Relaxed structures from a DFT study of these cases:
- Fe on In's site with added H near the interface of amorphous Al2O3 on bixbyite In2O3(001)
- Fe on In's site near the interface of amorphous Al2O3 on bixbyite In2O3(001)

They can include metastable forms and reference structures, such as a clean host or a free molecule. Learned potentials proposed many of the starting structures, and made any amorphous part.

A periodic cell (Al44FeHIn47O138, net moment 4 μB), relaxed in r2SCAN:
231
Lattice="10.1571 0 0 0 10.1571 0 0 0 26.5713" pbc="T T T"
O 6.483 4.031 0.124
O 1.957 4.526 0.258
O 3.875 9.478 0.342
In 2.671 7.774 0.945
In 7.871 2.697 1.115
In 0.081 4.966 1.076
In 7.598 7.758 1.136
In 0.208 9.835 1.062
In 5.286 0.578 1.245
In 2.701 2.795 1.227
In 5.344 5.437 1.254
O 9.309 1.244 2.091
O 1.189 6.445 2.14
O 6.306 9.101 2.129
O 4.194 4.04 2.228
O 4.001 6.797 2.328
O 1.714 9.173 2.409
O 3.655 1.344 2.541
O 8.734 4.141 2.481
O 6.79 6.344 2.525
O 9.068 8.658 2.47
O 6.499 1.744 2.622
O 1.363 3.641 2.67
In 7.821 0.124 3.323
In 2.648 5.251 3.311
In 9.971 2.683 3.677
In 0.473 7.767 3.658
In 5.514 7.765 3.665
In 4.907 2.681 3.761
In 2.656 0.161 3.988
In 7.786 5.23 4.063
O 1.343 1.717 4.83
O 6.433 3.685 4.822
O 9.101 6.814 4.834
O 3.997 8.727 4.752
O 8.737 1.278 4.865
O 3.643 4.142 4.907
O 1.722 6.359 4.881
O 6.784 9.194 4.856
O 6.313 6.442 5.244
O 1.246 9.118 5.212
O 4.088 1.34 5.278
O 9.202 4.04 5.266
In 0.152 0.516 6.22
In 2.676 2.711 6.233
In 7.765 2.695 6.22
In 5.199 4.902 6.238
In 0.158 5.588 6.235
In 2.676 7.778 6.213
In 7.739 7.779 6.221
In 5.219 9.968 6.205
O 6.327 1.362 7.18
O 1.261 4.057 7.225
O 4.092 6.439 7.209
O 9.168 9.14 7.157
O 6.78 4.117 7.543
O 3.642 9.206 7.544
O 1.706 1.289 7.588
O 8.741 6.375 7.63
O 1.34 6.829 7.647
O 6.409 8.753 7.632
O 9.105 1.747 7.651
O 4.008 3.668 7.685
In 7.743 0.183 8.404
In 2.665 5.242 8.471
In 9.97 7.854 8.713
In 0.486 2.72 8.781
In 5.553 2.696 8.774
In 4.877 7.786 8.753
In 2.678 0.166 9.103
In 7.753 5.2 9.075
O 6.485 6.808 9.829
O 4.004 1.729 9.928
O 9.117 3.735 9.886
O 1.333 8.764 9.896
O 8.718 9.225 9.93
O 6.788 1.292 9.95
O 1.671 4.139 10.031
O 3.67 6.38 9.969
O 6.36 4.058 10.303
O 4.1 9.145 10.316
O 1.239 1.364 10.357
O 9.365 6.551 10.449
H 10.073 6.733 11.116
In 5.182 0.548 11.335
In 2.67 2.675 11.348
In 7.791 2.723 11.287
In 5.255 5.597 11.292
In 2.69 7.813 11.302
In 7.679 7.851 11.287
In 0.119 10.002 11.321
Fe 0.179 4.617 11.363
O 4.132 4.028 12.16
O 1.167 6.397 12.263
O 6.258 9.149 12.254
O 9.168 1.369 12.387
O 6.42 1.83 12.64
O 8.81 4.134 12.606
O 6.803 6.375 12.594
O 9.092 8.76 12.643
O 4.016 6.865 12.693
O 1.68 9.171 12.668
O 3.619 1.297 12.848
O 1.36 3.621 12.772
In 2.693 5.264 13.349
In 7.663 0.14 13.449
In 0.411 7.704 13.803
In 4.912 2.745 13.863
In 9.987 2.719 13.934
In 5.501 7.74 13.948
In 7.888 5.309 14.124
In 2.559 0.055 14.287
O 3.809 4.273 14.792
O 8.916 6.98 14.873
O 6.975 8.956 14.89
O 4.151 9.032 15.016
O 1.062 1.401 15.087
O 6.716 3.572 15.076
O 8.678 1.127 15.21
O 5.8 1.235 15.2
O 6.119 6.147 15.245
O 2.09 6.294 15.214
O 9.331 4.164 15.335
O 1.101 8.896 15.448
Al 7.246 2.005 15.787
Al 7.999 8.067 15.953
Al 4.777 0.134 16.094
Al 10.135 0.169 16.1
O 3.346 1.168 16.265
Al 6.035 4.744 16.251
Al 3.047 4.934 16.263
O 1.596 3.87 16.407
Al 1.665 7.321 16.649
Al 1.914 2.09 16.727
Al 0.051 4.779 16.718
O 9.132 9.059 16.93
O 4.63 4.092 17.104
O 0.112 6.509 17.201
O 7.465 4.874 17.39
O 7.06 7.598 17.36
O 0.628 1.078 17.535
O 7.298 2.061 17.554
O 2.857 6.135 17.608
O 5.577 9.893 17.586
O 1.463 8.509 18.02
O 9.765 3.936 18.313
Al 8.001 3.47 18.412
Al 7.59 6.316 18.404
Al 9.868 8.129 18.365
O 2.451 2.779 18.462
Al 4.173 3.202 18.547
Al 5.856 8.293 18.578
Al 6.514 0.81 18.715
O 4.142 7.995 18.974
Al 0.757 0.701 19.272
Al 2.599 8.717 19.349
O 5.014 1.816 19.375
Al 1.095 3.585 19.35
Al 3.364 6.225 19.376
O 6.208 6.593 19.401
O 8.901 6.948 19.451
O 4.286 4.569 19.644
O 6.818 9.404 19.602
O 9.743 9.53 19.613
O 6.933 3.911 19.719
O 2.46 0.27 19.761
O 7.721 1.446 20.034
O 0.304 2.19 20.167
O 1.881 4.872 20.254
O 2.104 7.319 20.287
Al 5.942 5.315 20.595
Al 8.237 9.831 20.66
Al 3.936 1.017 20.768
Al 6.491 2.567 20.91
O 4.29 6.265 21.21
Al 8.568 6.782 21.255
Al 3.687 4.247 21.411
O 3.102 2.481 21.505
Al 9.265 2.269 21.558
Al 1.663 6.168 21.631
O 5.541 1.224 21.729
O 7.308 5.677 21.736
O 5.446 3.945 21.781
O 7.901 8.37 21.799
O 3.743 9.499 21.768
O 9.172 0.539 22.015
O 10.054 6.117 21.999
O 7.76 2.949 22.102
Al 3.993 7.722 22.191
O 0.152 3.391 22.499
O 2.5 4.681 22.694
Al 1.832 2.861 22.812
O 1.496 0.977 22.94
O 2.399 7.358 22.853
Al 6.939 4.238 23.081
Al 2.939 0.001 23.197
Al 6.947 8.295 23.342
Al 0.008 0.083 23.398
Al 9.958 4.955 23.399
Al 5.737 1.19 23.474
O 5.223 7.742 23.487
O 0.112 8.578 23.95
O 6.907 10.024 23.977
O 4.114 0.925 24.118
O 6.169 2.735 24.161
O 8.434 4.671 24.167
O 6.125 5.394 24.166
O 7.952 7.376 24.436
Al 1.758 7.711 24.533
O 1.661 3.156 24.595
O 0.855 5.881 24.557
O 2.499 9.357 24.652
O 9.496 1.062 24.779
Al 4.834 6.364 24.887
Al 2.331 4.877 25.142
O 4.113 4.591 25.305
Al 7.492 5.795 25.261
Al 7.93 0.358 25.373
O 3.137 6.817 25.439
Al 9.453 7.774 25.391
Al 0.472 2.259 25.571
Al 5.274 3.277 25.573
Al 3.233 0.479 25.745
O 6.024 6.739 26.287
O 0.881 8.078 26.321
O 8.615 9.152 26.305
O 4.225 2.015 26.429
O 1.597 1.178 26.523
O 6.946 1.177 26.516
O 8.793 6.343 26.542
O 9.592 3.23 26.558

A periodic cell (Al44FeHIn47O138, charge +1, net moment 3 μB), relaxed in r2SCAN:
231
Lattice="10.1571 0 0 0 10.1571 0 0 0 26.5713" pbc="T T T"
O 6.485 4.031 0.134
O 1.966 4.539 0.273
O 3.879 9.488 0.35
In 2.679 7.783 0.941
In 7.878 2.704 1.116
In 0.083 4.978 1.072
In 7.598 7.766 1.132
In 0.214 9.843 1.059
In 5.293 0.587 1.245
In 2.707 2.8 1.227
In 5.345 5.442 1.251
O 9.317 1.25 2.104
O 1.192 6.448 2.148
O 6.31 9.109 2.136
O 4.2 4.049 2.24
O 4.004 6.804 2.334
O 1.716 9.18 2.416
O 8.742 4.146 2.492
O 6.792 6.35 2.53
O 9.069 8.664 2.475
O 3.664 1.352 2.55
O 6.506 1.753 2.634
O 1.376 3.64 2.683
In 7.826 0.131 3.321
In 2.653 5.256 3.308
In 9.978 2.688 3.675
In 0.476 7.773 3.651
In 5.518 7.771 3.659
In 4.916 2.69 3.762
In 2.661 0.167 3.984
In 7.791 5.237 4.062
O 1.348 1.724 4.843
O 6.437 3.695 4.842
O 9.107 6.82 4.842
O 4.006 8.735 4.756
O 8.741 1.284 4.88
O 3.652 4.152 4.924
O 1.727 6.358 4.889
O 6.792 9.201 4.862
O 1.251 9.121 5.216
O 4.097 1.348 5.288
O 9.212 4.045 5.28
O 6.318 6.449 5.253
In 0.153 0.514 6.21
In 2.69 2.718 6.229
In 7.773 2.705 6.223
In 5.211 4.911 6.247
In 0.163 5.596 6.232
In 2.681 7.781 6.203
In 7.744 7.786 6.216
In 5.227 9.972 6.199
O 6.336 1.369 7.187
O 4.092 6.442 7.213
O 9.172 9.149 7.165
O 1.268 4.062 7.257
O 3.649 9.204 7.542
O 1.716 1.283 7.585
O 6.803 4.128 7.576
O 8.744 6.38 7.634
O 6.413 8.757 7.637
O 9.104 1.762 7.677
O 4.006 3.68 7.713
O 1.34 6.836 7.651
In 7.744 0.181 8.404
In 2.656 5.261 8.469
In 4.876 7.788 8.747
In 9.967 7.855 8.719
In 0.511 2.69 8.758
In 5.569 2.704 8.769
In 2.684 0.151 9.093
In 7.772 5.237 9.105
O 6.466 6.817 9.84
O 4.019 1.716 9.913
O 1.328 8.773 9.888
O 8.716 9.232 9.936
O 6.792 1.295 9.955
O 9.187 3.746 9.965
O 3.656 6.369 9.967
O 1.629 4.144 10.082
O 6.397 4.065 10.318
O 4.091 9.133 10.317
O 1.243 1.368 10.362
O 9.314 6.545 10.424
H 10.042 6.565 11.102
In 5.18 0.525 11.334
In 2.71 2.643 11.336
In 7.756 2.7 11.307
In 5.25 5.602 11.29
In 2.665 7.8 11.291
In 7.688 7.849 11.296
In 0.116 9.998 11.324
Fe 0.181 4.357 11.353
O 4.11 4.031 12.141
O 1.14 6.378 12.24
O 6.256 9.139 12.255
O 9.156 1.378 12.383
O 6.397 1.819 12.65
O 8.853 4.147 12.565
O 6.803 6.363 12.591
O 9.087 8.772 12.65
O 1.289 3.619 12.696
O 4.01 6.865 12.68
O 1.676 9.162 12.659
O 3.604 1.293 12.839
In 2.674 5.284 13.324
In 7.652 0.127 13.461
In 0.405 7.689 13.794
In 4.892 2.732 13.883
In 9.954 2.686 13.971
In 5.49 7.731 13.956
In 7.884 5.32 14.117
In 2.55 0.037 14.291
O 3.723 4.224 14.756
O 8.903 6.986 14.862
O 6.965 8.947 14.896
O 4.145 9.022 15.009
O 1.055 1.394 15.074
O 6.71 3.568 15.062
O 8.668 1.134 15.203
O 5.789 1.225 15.196
O 6.09 6.122 15.226
O 2.075 6.294 15.189
O 9.321 4.178 15.306
O 1.089 8.893 15.435
Al 7.228 1.998 15.791
Al 7.998 8.068 15.96
Al 4.768 0.121 16.096
Al 10.139 0.156 16.107
O 3.333 1.156 16.242
Al 3.025 4.918 16.248
Al 6.049 4.74 16.263
O 1.567 3.861 16.391
Al 1.653 7.306 16.648
Al 1.913 2.089 16.73
Al 0.028 4.773 16.717
O 9.127 9.061 16.931
O 4.619 4.083 17.071
O 0.095 6.503 17.185
O 7.475 4.864 17.389
O 7.056 7.58 17.353
O 0.63 1.074 17.53
O 7.284 2.061 17.548
O 2.837 6.12 17.589
O 5.574 9.885 17.583
O 1.458 8.501 18.01
O 9.76 3.925 18.307
O 2.452 2.786 18.444
Al 7.999 3.452 18.427
Al 7.597 6.309 18.409
Al 9.865 8.133 18.374
Al 4.176 3.206 18.539
Al 5.854 8.284 18.58
Al 6.503 0.808 18.717
O 4.135 7.979 18.953
Al 0.757 0.704 19.276
Al 1.097 3.589 19.346
Al 2.6 8.716 19.339
O 5.007 1.815 19.363
Al 3.342 6.215 19.369
O 6.217 6.598 19.404
O 8.907 6.948 19.452
O 4.288 4.574 19.631
O 6.817 9.403 19.599
O 9.741 9.536 19.61
O 2.462 0.269 19.75
O 6.929 3.92 19.717
O 7.718 1.456 20.018
O 0.307 2.196 20.165
O 1.884 4.885 20.235
O 2.099 7.325 20.282
Al 5.942 5.326 20.601
Al 8.236 9.838 20.66
Al 3.938 1.02 20.766
Al 6.496 2.576 20.912
O 4.288 6.266 21.206
Al 8.572 6.787 21.26
Al 3.693 4.252 21.407
O 3.104 2.486 21.498
Al 9.278 2.278 21.568
Al 1.667 6.174 21.631
O 5.545 1.231 21.724
O 7.311 5.683 21.741
O 5.449 3.951 21.78
O 7.905 8.377 21.799
O 3.747 9.504 21.765
O 9.175 0.546 22.012
O 10.059 6.122 22.001
O 7.768 2.957 22.098
Al 3.999 7.725 22.189
O 0.16 3.397 22.504
O 2.5 4.686 22.682
Al 1.841 2.869 22.816
O 1.501 0.985 22.943
O 2.405 7.363 22.853
Al 6.948 4.245 23.083
Al 2.944 0.005 23.197
Al 6.952 8.303 23.343
Al 0.012 0.09 23.397
Al 9.969 4.963 23.404
Al 5.741 1.197 23.471
O 5.228 7.745 23.487
O 0.119 8.585 23.954
O 6.91 10.031 23.979
O 4.118 0.935 24.118
O 6.176 2.74 24.162
O 8.444 4.678 24.17
O 6.132 5.396 24.174
O 7.958 7.386 24.44
Al 1.765 7.717 24.531
O 1.669 3.168 24.601
O 0.863 5.89 24.564
O 2.507 9.362 24.655
O 9.5 1.07 24.78
Al 4.841 6.374 24.887
Al 2.337 4.888 25.155
O 4.119 4.601 25.314
Al 7.502 5.804 25.259
Al 7.934 0.365 25.373
O 3.143 6.826 25.445
Al 9.46 7.784 25.393
Al 0.477 2.266 25.57
Al 5.281 3.284 25.572
Al 3.239 0.486 25.745
O 6.031 6.748 26.293
O 0.886 8.089 26.33
O 8.62 9.16 26.31
O 4.231 2.022 26.433
O 1.602 1.185 26.528
O 6.955 1.181 26.526
O 8.799 6.35 26.546
O 9.601 3.235 26.567

A periodic cell (Al44FeHIn47O138, charge -1, net moment 3 μB), relaxed in r2SCAN:
231
Lattice="10.1571 0 0 0 10.1571 0 0 0 26.5713" pbc="T T T"
O 6.491 4.042 0.104
O 1.954 4.518 0.249
O 3.878 9.475 0.331
In 2.67 7.774 0.95
In 7.871 2.699 1.114
In 0.084 4.962 1.085
In 7.604 7.758 1.141
In 0.209 9.837 1.066
In 5.285 0.575 1.245
In 2.704 2.795 1.231
In 5.352 5.439 1.261
O 9.309 1.248 2.081
O 1.193 6.447 2.135
O 6.307 9.1 2.124
O 4.199 4.036 2.22
O 4.005 6.797 2.321
O 1.718 9.173 2.401
O 3.656 1.341 2.534
O 8.732 4.142 2.475
O 6.796 6.345 2.521
O 9.073 8.661 2.463
O 6.5 1.748 2.611
O 1.361 3.647 2.664
In 7.821 0.126 3.326
In 2.654 5.254 3.318
In 9.972 2.684 3.68
In 0.474 7.766 3.661
In 5.514 7.766 3.671
In 4.912 2.681 3.763
In 2.658 0.16 3.99
In 7.788 5.23 4.066
O 1.347 1.716 4.824
O 6.437 3.685 4.821
O 9.1 6.815 4.83
O 3.994 8.728 4.753
O 8.738 1.279 4.861
O 3.648 4.142 4.903
O 1.722 6.359 4.881
O 6.783 9.196 4.854
O 6.313 6.442 5.24
O 1.245 9.117 5.209
O 4.091 1.341 5.274
O 9.206 4.04 5.263
In 0.153 0.513 6.218
In 2.679 2.711 6.234
In 7.767 2.698 6.225
In 5.204 4.904 6.242
In 0.157 5.588 6.239
In 2.675 7.777 6.218
In 7.739 7.779 6.223
In 5.219 9.971 6.21
O 6.325 1.367 7.185
O 1.262 4.055 7.223
O 4.093 6.44 7.212
O 9.169 9.139 7.159
O 6.784 4.123 7.549
O 3.642 9.207 7.548
O 1.71 1.284 7.587
O 9.108 1.741 7.643
O 8.741 6.377 7.624
O 6.409 8.756 7.635
O 4.012 3.667 7.685
O 1.341 6.828 7.654
In 7.743 0.188 8.404
In 2.667 5.238 8.472
In 9.968 7.857 8.714
In 0.489 2.712 8.778
In 5.557 2.702 8.78
In 4.875 7.787 8.756
In 2.68 0.165 9.107
In 7.766 5.204 9.084
O 6.476 6.811 9.833
O 4.008 1.73 9.936
O 9.11 3.712 9.866
O 1.33 8.761 9.902
O 8.716 9.239 9.935
O 6.789 1.293 9.957
O 1.69 4.119 10.025
O 3.665 6.376 9.976
O 6.365 4.061 10.312
O 4.097 9.142 10.326
O 1.245 1.357 10.361
O 9.312 6.569 10.433
H 10.043 6.65 11.096
In 5.187 0.548 11.333
In 7.803 2.727 11.289
Fe 0.201 4.569 11.349
In 5.256 5.6 11.291
In 2.68 7.806 11.305
In 7.674 7.859 11.283
In 0.117 10.003 11.319
In 2.672 2.671 11.355
O 4.141 4.027 12.168
O 1.173 6.404 12.286
O 6.255 9.151 12.263
O 9.174 1.367 12.396
O 6.428 1.829 12.647
O 8.805 4.126 12.628
O 6.801 6.384 12.603
O 4.016 6.868 12.7
O 9.085 8.766 12.651
O 1.677 9.18 12.673
O 1.399 3.605 12.816
O 3.63 1.295 12.86
In 7.667 0.143 13.448
In 2.696 5.264 13.352
In 0.405 7.71 13.794
In 9.992 2.728 13.928
In 4.918 2.753 13.855
In 5.502 7.745 13.944
In 7.894 5.313 14.121
In 2.56 0.057 14.284
O 3.841 4.298 14.803
O 8.919 6.982 14.885
O 6.971 8.966 14.898
O 4.148 9.034 15.027
O 1.063 1.399 15.097
O 6.72 3.577 15.081
O 8.679 1.125 15.22
O 5.797 1.246 15.213
O 2.099 6.289 15.231
O 6.13 6.163 15.257
O 9.334 4.161 15.351
O 1.101 8.892 15.454
Al 7.25 2.009 15.787
Al 7.993 8.069 15.952
Al 4.777 0.139 16.097
Al 10.133 0.17 16.099
Al 6.026 4.748 16.241
O 3.348 1.171 16.287
Al 3.051 4.944 16.265
O 1.606 3.873 16.418
Al 1.666 7.33 16.646
Al 1.912 2.088 16.727
Al 0.06 4.784 16.719
O 9.132 9.059 16.933
O 4.633 4.094 17.115
O 0.119 6.513 17.212
O 7.457 4.879 17.391
O 7.06 7.608 17.367
O 0.624 1.079 17.539
O 7.302 2.062 17.557
O 2.863 6.141 17.617
O 5.576 9.895 17.591
O 1.464 8.514 18.024
O 9.763 3.941 18.315
Al 7.998 3.479 18.404
Al 7.585 6.319 18.402
Al 9.868 8.125 18.362
O 2.449 2.774 18.471
Al 4.169 3.198 18.547
Al 5.853 8.297 18.58
Al 6.517 0.811 18.715
O 4.142 8.001 18.985
Al 0.755 0.699 19.272
Al 1.091 3.585 19.349
O 5.016 1.816 19.378
Al 3.362 6.224 19.38
O 6.203 6.591 19.401
Al 2.597 8.717 19.353
O 8.897 6.947 19.451
O 4.283 4.565 19.647
O 6.817 9.404 19.606
O 9.742 9.527 19.616
O 6.933 3.906 19.717
O 2.458 0.27 19.764
O 7.722 1.441 20.039
O 0.301 2.188 20.165
O 1.875 4.875 20.249
O 2.102 7.319 20.289
Al 5.941 5.311 20.592
Al 8.237 9.828 20.662
Al 3.935 1.015 20.768
Al 6.488 2.564 20.909
O 4.288 6.263 21.209
Al 8.565 6.779 21.254
Al 3.687 4.245 21.41
O 3.102 2.479 21.504
Al 9.26 2.265 21.553
Al 1.66 6.165 21.632
O 5.539 1.221 21.729
O 7.307 5.672 21.73
O 5.445 3.942 21.779
O 7.899 8.367 21.798
O 3.74 9.497 21.765
O 9.171 0.536 22.015
O 10.05 6.113 21.995
O 7.757 2.946 22.1
Al 3.99 7.72 22.191
O 0.147 3.39 22.49
O 2.496 4.68 22.684
Al 1.827 2.86 22.806
O 1.494 0.975 22.93
O 2.395 7.358 22.85
Al 6.937 4.235 23.081
Al 2.936 10.156 23.194
Al 6.946 8.292 23.343
Al 0.008 0.082 23.398
Al 9.954 4.951 23.398
Al 5.737 1.188 23.475
O 5.221 7.745 23.48
O 0.107 8.575 23.942
O 6.908 10.024 23.973
O 4.113 0.923 24.112
O 6.165 2.735 24.154
O 8.429 4.667 24.163
O 6.123 5.397 24.154
O 7.951 7.369 24.429
O 0.853 5.875 24.547
Al 1.754 7.709 24.535
O 1.657 3.155 24.584
O 2.496 9.357 24.647
O 9.496 1.065 24.772
Al 4.831 6.356 24.885
Al 2.33 4.878 25.14
O 4.111 4.583 25.285
Al 7.484 5.788 25.267
Al 7.932 0.359 25.372
O 3.134 6.808 25.426
Al 9.448 7.771 25.389
Al 0.474 2.261 25.57
Al 5.274 3.275 25.571
Al 3.232 0.48 25.744
O 6.019 6.735 26.277
O 0.882 8.069 26.306
O 8.614 9.151 26.296
O 4.226 2.014 26.421
O 1.601 1.178 26.511
O 6.942 1.185 26.502
O 9.59 3.233 26.548
O 8.791 6.342 26.535

A periodic cell (Al44FeHIn47O138, net moment 2 μB), relaxed in r2SCAN:
231
Lattice="10.1571 0 0 0 10.1571 0 0 0 26.5713" pbc="T T T"
O 6.481 4.031 0.13
O 1.957 4.529 0.258
O 3.874 9.482 0.346
In 2.671 7.777 0.946
In 7.871 2.7 1.117
In 0.082 4.97 1.076
In 7.597 7.762 1.137
In 0.208 9.839 1.063
In 5.285 0.583 1.248
In 2.701 2.8 1.228
In 5.341 5.441 1.254
O 9.309 1.248 2.094
O 1.189 6.447 2.141
O 6.305 9.105 2.131
O 4.193 4.045 2.233
O 4 6.801 2.33
O 1.713 9.177 2.411
O 3.655 1.349 2.545
O 8.733 4.145 2.483
O 6.787 6.348 2.525
O 9.067 8.664 2.47
O 6.497 1.75 2.627
O 1.362 3.645 2.672
In 7.819 0.129 3.325
In 2.647 5.254 3.316
In 9.969 2.688 3.679
In 0.472 7.769 3.656
In 5.512 7.77 3.666
In 4.908 2.687 3.766
In 2.655 0.164 3.99
In 7.783 5.235 4.064
O 1.343 1.721 4.83
O 6.431 3.692 4.832
O 9.096 6.819 4.825
O 3.994 8.731 4.753
O 8.733 1.287 4.867
O 3.646 4.147 4.914
O 1.718 6.361 4.882
O 6.781 9.199 4.856
O 6.306 6.446 5.243
O 1.244 9.12 5.211
O 4.087 1.344 5.28
O 9.202 4.045 5.268
In 0.148 0.517 6.214
In 2.679 2.716 6.236
In 7.764 2.708 6.23
In 0.15 5.595 6.238
In 2.672 7.777 6.215
In 7.734 7.782 6.22
In 5.216 9.972 6.21
In 5.203 4.909 6.255
O 6.323 1.374 7.18
O 1.261 4.061 7.23
O 4.081 6.44 7.211
O 9.162 9.146 7.151
O 3.637 9.207 7.542
O 1.709 1.282 7.579
O 9.103 1.748 7.648
O 6.793 4.135 7.564
O 8.73 6.383 7.607
O 1.331 6.83 7.648
O 6.4 8.758 7.63
O 4.004 3.675 7.698
In 7.734 0.189 8.4
In 2.644 5.242 8.485
In 9.96 7.864 8.715
In 0.493 2.696 8.77
In 5.559 2.713 8.784
In 4.862 7.785 8.758
In 2.675 0.158 9.106
In 7.78 5.233 9.111
O 6.454 6.824 9.834
O 6.781 1.296 9.949
O 4.011 1.722 9.922
O 9.133 3.72 9.893
O 1.325 8.764 9.883
O 8.71 9.253 9.926
O 1.651 4.096 10.05
O 3.647 6.369 9.967
O 6.375 4.069 10.309
O 4.086 9.136 10.321
O 1.25 1.348 10.351
O 9.25 6.579 10.375
H 9.973 6.444 11.037
In 5.177 0.537 11.336
In 7.778 2.711 11.292
Fe 0.182 4.311 11.341
In 5.251 5.604 11.294
In 2.658 7.801 11.307
In 7.676 7.863 11.287
In 0.113 10.002 11.319
In 2.688 2.655 11.356
O 4.133 4.028 12.152
O 1.187 6.435 12.276
O 6.252 9.148 12.258
O 9.16 1.362 12.391
O 6.412 1.823 12.642
O 8.843 4.107 12.585
O 6.818 6.367 12.591
O 9.08 8.771 12.644
O 4.03 6.869 12.684
O 1.676 9.207 12.659
O 1.364 3.615 12.774
O 3.626 1.296 12.851
In 2.676 5.278 13.333
In 7.661 0.138 13.454
In 0.406 7.713 13.781
In 9.988 2.707 13.946
In 4.912 2.754 13.863
In 5.503 7.736 13.949
In 7.915 5.313 14.105
In 2.562 0.051 14.288
O 3.8 4.277 14.777
O 8.922 6.986 14.871
O 6.972 8.959 14.896
O 4.155 9.033 15.017
O 1.068 1.399 15.091
O 6.73 3.577 15.065
O 8.682 1.131 15.214
O 5.803 1.243 15.203
O 6.134 6.15 15.24
O 2.108 6.291 15.225
O 9.338 4.172 15.33
O 1.101 8.893 15.442
Al 7.25 2.009 15.787
Al 8 8.066 15.951
Al 4.782 0.136 16.093
Al 10.141 0.165 16.102
Al 6.049 4.748 16.243
O 3.351 1.168 16.269
Al 3.05 4.941 16.254
O 1.601 3.87 16.409
Al 1.668 7.322 16.645
Al 1.92 2.091 16.728
Al 0.058 4.782 16.717
O 9.134 9.059 16.93
O 4.64 4.094 17.092
O 0.116 6.512 17.203
O 7.472 4.876 17.39
O 7.063 7.6 17.361
O 0.633 1.079 17.536
O 7.303 2.066 17.554
O 2.862 6.133 17.614
O 5.582 9.896 17.587
O 1.467 8.512 18.018
O 9.772 3.938 18.314
Al 8.007 3.474 18.413
Al 7.593 6.317 18.404
Al 9.872 8.128 18.362
O 2.459 2.78 18.463
Al 4.181 3.208 18.539
Al 5.861 8.298 18.578
Al 6.519 0.815 18.714
O 4.147 8 18.976
Al 0.76 0.702 19.273
Al 2.601 8.718 19.346
O 5.021 1.823 19.375
Al 1.102 3.586 19.35
Al 3.375 6.23 19.373
O 6.212 6.597 19.404
O 8.904 6.948 19.452
O 4.293 4.573 19.64
O 6.823 9.408 19.603
O 9.747 9.53 19.614
O 6.941 3.915 19.721
O 2.464 0.27 19.762
O 7.727 1.45 20.035
O 0.308 2.191 20.167
O 1.89 4.866 20.265
O 2.108 7.318 20.284
Al 5.945 5.317 20.596
Al 8.242 9.833 20.66
Al 3.938 1.021 20.766
Al 6.492 2.57 20.909
O 4.292 6.267 21.21
Al 8.569 6.783 21.255
Al 3.684 4.25 21.406
O 3.104 2.482 21.507
Al 9.265 2.271 21.556
Al 1.666 6.169 21.631
O 5.543 1.226 21.729
O 7.31 5.679 21.74
O 5.447 3.947 21.781
O 7.904 8.372 21.8
O 3.746 9.501 21.77
O 9.174 0.541 22.016
O 10.057 6.119 21.999
O 7.76 2.95 22.103
Al 3.995 7.724 22.191
O 0.153 3.393 22.499
O 2.505 4.682 22.702
Al 1.834 2.864 22.813
O 1.498 0.98 22.943
O 2.401 7.36 22.853
Al 6.94 4.241 23.081
Al 2.941 0.004 23.198
Al 6.949 8.298 23.341
Al 0.01 0.086 23.399
Al 9.96 4.958 23.399
Al 5.738 1.194 23.474
O 5.225 7.744 23.488
O 0.114 8.581 23.953
O 6.907 10.027 23.979
O 4.116 0.929 24.121
O 6.17 2.737 24.164
O 8.436 4.675 24.169
O 6.127 5.395 24.17
O 7.954 7.381 24.438
Al 1.76 7.713 24.532
O 1.661 3.157 24.597
O 0.855 5.885 24.559
O 2.501 9.36 24.654
O 9.496 1.064 24.781
Al 4.835 6.368 24.887
Al 2.332 4.878 25.14
O 4.114 4.595 25.311
Al 7.495 5.8 25.26
Al 7.929 0.361 25.375
O 3.139 6.821 25.44
Al 9.454 7.778 25.393
Al 0.472 2.261 25.572
Al 5.275 3.28 25.575
Al 3.233 0.482 25.747
O 6.025 6.743 26.289
O 0.881 8.083 26.324
O 8.615 9.155 26.307
O 4.225 2.018 26.432
O 1.597 1.181 26.526
O 6.947 1.179 26.52
O 8.794 6.346 26.544
O 9.592 3.232 26.561
